Relaxed structures: TiN(001) on MoN-ended MoN(11−20) (δ-MoN structure)

The metal film is strained to fit the substrate, and the learned potential PET-MAD placed it. DFT then relaxed the substrate's upper half and the film's two nearest planes, with the rest of the film rigid.

The substrate's slab alone (48 Mo and 48 N atoms), relaxed in r2SCAN+rVV10:
96
Lattice="0 5.6299 0 -19.8265 0 0 0 0 28.0156" pbc="T T F"
N -17.503 1.477 5.5
N -7.59 1.477 5.5
N -12.237 4.293 5.5
N -2.324 4.293 5.5
Mo -17.33 0.028 6.699
Mo -12.353 0.037 6.731
Mo -7.416 0.028 6.699
Mo -2.439 0.037 6.731
N -13.862 1.352 6.703
N -3.948 1.352 6.703
Mo -12.409 2.845 6.699
Mo -2.496 2.845 6.699
Mo -17.388 2.851 6.731
Mo -7.475 2.851 6.731
N -15.878 4.165 6.704
N -5.965 4.165 6.704
N -10.904 1.43 6.777
N -0.991 1.43 6.777
N -18.835 4.245 6.776
N -8.922 4.245 6.776
Mo -19.787 0.001 8.04
Mo -9.874 0.001 8.04
Mo -14.703 2.734 7.994
Mo -4.79 2.734 7.994
Mo -9.953 2.817 8.04
Mo -0.04 2.817 8.04
Mo -15.037 5.549 7.994
Mo -5.123 5.549 7.994
N -16.553 1.51 8.051
N -6.64 1.51 8.051
N -13.186 4.325 8.051
N -3.273 4.325 8.051
Mo -12.46 2.806 9.38
Mo -2.546 2.806 9.38
Mo -17.28 5.621 9.38
Mo -7.367 5.621 9.38
N -19.001 1.361 9.497
N -14.044 1.361 9.498
N -9.088 1.361 9.497
N -4.131 1.361 9.498
N -15.696 4.176 9.498
N -10.739 4.176 9.497
N -5.782 4.176 9.498
N -0.826 4.176 9.497
Mo -17.416 2.806 9.615
Mo -7.503 2.806 9.615
Mo -12.324 5.621 9.615
Mo -2.41 5.621 9.615
Mo -14.903 0.021 10.922
Mo -10.005 0.043 10.878
Mo -4.99 0.021 10.922
Mo -0.092 0.043 10.878
N -16.529 1.375 10.907
N -6.616 1.375 10.907
N -11.575 1.542 10.905
N -1.662 1.542 10.905
Mo -14.837 2.836 10.922
Mo -4.924 2.836 10.922
Mo -19.734 2.857 10.878
Mo -9.821 2.857 10.878
N -13.211 4.19 10.907
N -3.297 4.19 10.907
N -18.164 4.356 10.905
N -8.251 4.356 10.905
Mo -12.354 0.016 12.327
Mo -2.44 0.016 12.327
N -18.977 1.332 12.337
N -9.064 1.332 12.337
N -13.99 1.37 12.326
N -4.076 1.37 12.326
Mo -17.386 2.832 12.328
Mo -7.473 2.832 12.328
N -10.762 4.147 12.337
N -0.849 4.147 12.337
N -15.75 4.185 12.326
N -5.837 4.185 12.326
Mo -17.313 0.002 12.539
Mo -7.399 0.002 12.539
Mo -12.427 2.817 12.539
Mo -2.514 2.817 12.539
Mo -15.002 0.071 13.541
Mo -10.074 0.098 13.528
Mo -5.089 0.071 13.541
Mo -0.161 0.098 13.528
Mo -19.665 2.912 13.529
Mo -14.738 2.886 13.541
Mo -9.752 2.912 13.529
Mo -4.824 2.886 13.541
N -16.406 1.493 13.673
N -11.453 1.489 13.708
N -6.493 1.493 13.673
N -1.54 1.489 13.708
N -18.287 4.304 13.708
N -13.333 4.308 13.673
N -8.373 4.304 13.708
N -3.42 4.308 13.673

The strained film alone (56 N and 56 Ti atoms), relaxed in r2SCAN+rVV10:
112
Lattice="0 5.6299 0 -19.8265 0 0 0 0 28.0156" pbc="T T F"
N -18.097 1.764 15.761
N -15.264 1.764 15.761
N -12.432 1.764 15.761
N -9.6 1.764 15.761
N -6.767 1.764 15.761
N -3.935 1.764 15.761
N -1.103 1.764 15.761
N -18.097 4.578 15.761
N -15.264 4.578 15.761
N -12.432 4.578 15.761
N -9.6 4.578 15.761
N -6.767 4.578 15.761
N -3.935 4.578 15.761
N -1.103 4.578 15.761
Ti -19.513 0.356 15.96
Ti -16.681 0.356 15.96
Ti -13.848 0.356 15.96
Ti -11.016 0.356 15.96
Ti -8.184 0.356 15.96
Ti -5.351 0.356 15.96
Ti -2.519 0.356 15.96
Ti -19.513 3.171 15.96
Ti -16.681 3.171 15.96
Ti -13.848 3.171 15.96
Ti -11.016 3.171 15.96
Ti -8.184 3.171 15.96
Ti -5.351 3.171 15.96
Ti -2.519 3.171 15.96
N -19.513 0.356 18.032
N -16.681 0.356 18.032
N -13.848 0.356 18.032
N -11.016 0.356 18.032
N -8.184 0.356 18.032
N -5.351 0.356 18.032
N -2.519 0.356 18.032
Ti -18.097 1.764 17.997
Ti -15.264 1.764 17.997
Ti -12.432 1.764 17.997
Ti -9.6 1.764 17.997
Ti -6.767 1.764 17.997
Ti -3.935 1.764 17.997
Ti -1.103 1.764 17.997
N -19.513 3.171 18.032
N -16.681 3.171 18.032
N -13.848 3.171 18.032
N -11.016 3.171 18.032
N -8.184 3.171 18.032
N -5.351 3.171 18.032
N -2.519 3.171 18.032
Ti -18.097 4.579 17.997
Ti -15.264 4.579 17.997
Ti -12.432 4.579 17.997
Ti -9.6 4.579 17.997
Ti -6.767 4.579 17.997
Ti -3.935 4.579 17.997
Ti -1.103 4.579 17.997
Ti -19.513 0.356 20.215
Ti -16.681 0.356 20.215
Ti -13.848 0.356 20.215
Ti -11.016 0.356 20.215
Ti -8.184 0.356 20.215
Ti -5.351 0.356 20.215
Ti -2.519 0.356 20.215
N -18.097 1.764 20.215
N -15.264 1.764 20.215
N -12.432 1.764 20.215
N -9.6 1.764 20.215
N -6.767 1.764 20.215
N -3.935 1.764 20.215
N -1.103 1.764 20.215
Ti -19.513 3.171 20.215
Ti -16.681 3.171 20.215
Ti -13.848 3.171 20.215
Ti -11.016 3.171 20.215
Ti -8.184 3.171 20.215
Ti -5.351 3.171 20.215
Ti -2.519 3.171 20.215
N -18.097 4.579 20.215
N -15.264 4.579 20.215
N -12.432 4.579 20.215
N -9.6 4.579 20.215
N -6.767 4.579 20.215
N -3.935 4.579 20.215
N -1.103 4.579 20.215
N -19.513 0.356 22.328
N -16.681 0.356 22.328
N -13.848 0.356 22.328
N -11.016 0.356 22.328
N -8.184 0.356 22.328
N -5.351 0.356 22.328
N -2.519 0.356 22.328
Ti -18.097 1.764 22.328
Ti -15.264 1.764 22.328
Ti -12.432 1.764 22.328
Ti -9.6 1.764 22.328
Ti -6.767 1.764 22.328
Ti -3.935 1.764 22.328
Ti -1.103 1.764 22.328
N -19.513 3.171 22.328
N -16.681 3.171 22.328
N -13.848 3.171 22.328
N -11.016 3.171 22.328
N -8.184 3.171 22.328
N -5.351 3.171 22.328
N -2.519 3.171 22.328
Ti -18.097 4.579 22.328
Ti -15.264 4.579 22.328
Ti -12.432 4.579 22.328
Ti -9.6 4.579 22.328
Ti -6.767 4.579 22.328
Ti -3.935 4.579 22.328
Ti -1.103 4.579 22.328
